Relaxed point defects in PCu3SSe3 (Cm)

Each is one defect in a periodic cell, named by the atoms that it adds and removes. Nearby atoms may have rearranged, and its site needn't be the most stable one. Unless it was free, the lattice is the bulk crystal's, which may come from another functional.

Cu in place of one S atom (Cu19P6S5Se18, charge -2, atomic moments summing to 0.8 μB), loosely relaxed in r2SCAN:
48
Lattice="3.764 -7.6981 5.3276 -3.764 -7.6981 -5.3276 7.6848 3.849 -5.3303" pbc="T T T"
Cu 1.943 -5.807 -7.981
Se 4.165 -2.35 -7.356
Se 3.981 -5.976 -6.745
Se -0.035 -5.695 -6.656
Cu 3.822 -3.868 -5.529
P 3.879 -7.744 -5.371
P 3.781 -0.144 -5.325
P 7.73 -3.828 -5.186
Cu 7.634 -7.894 -5.08
Cu -0.344 -7.615 -5.109
Cu 7.434 0.213 -5.078
Se 5.459 -11.666 -4.17
S 1.883 -3.799 -4.208
Se 1.955 -7.657 -4.105
S 5.571 -7.737 -4.056
Se 5.767 -3.841 -3.986
S 5.449 0.07 -3.987
Cu -2.518 -7.492 -3.827
Cu -0.798 -8.97 -3.144
Cu -0.724 -6.333 -3.024
Cu 5.766 -9.67 -2.886
Cu 5.619 -5.909 -2.756
Cu 9.363 -5.831 -2.786
Cu 1.846 -5.616 -2.82
Cu 1.791 -2.013 -2.817
Cu 9.417 -1.895 -2.8
Cu 5.506 -1.801 -2.766
Cu 1.807 -9.602 -2.702
Se 3.84 -9.669 -1.369
Se -0.157 -1.89 -1.381
Se 7.482 -1.87 -1.383
Se -0.159 -13.57 -1.336
Se 7.492 -5.965 -1.321
Se 3.715 -5.633 -1.296
Se 3.643 -1.918 -1.288
Se 0.048 -9.597 -1.045
Se 0.154 -5.736 -0.975
Cu 7.23 -3.908 -0.09
P 3.855 -11.511 -0.034
P 11.203 -3.91 -0.001
P 3.685 -3.764 0.039
Cu 3.634 -7.681 0.082
S 5.43 -3.763 1.263
Se 2.106 -11.778 1.429
S 1.729 -7.719 1.403
Se 5.682 -7.598 1.381
Se 1.925 -3.546 1.48
Cu 5.551 -5.556 2.618
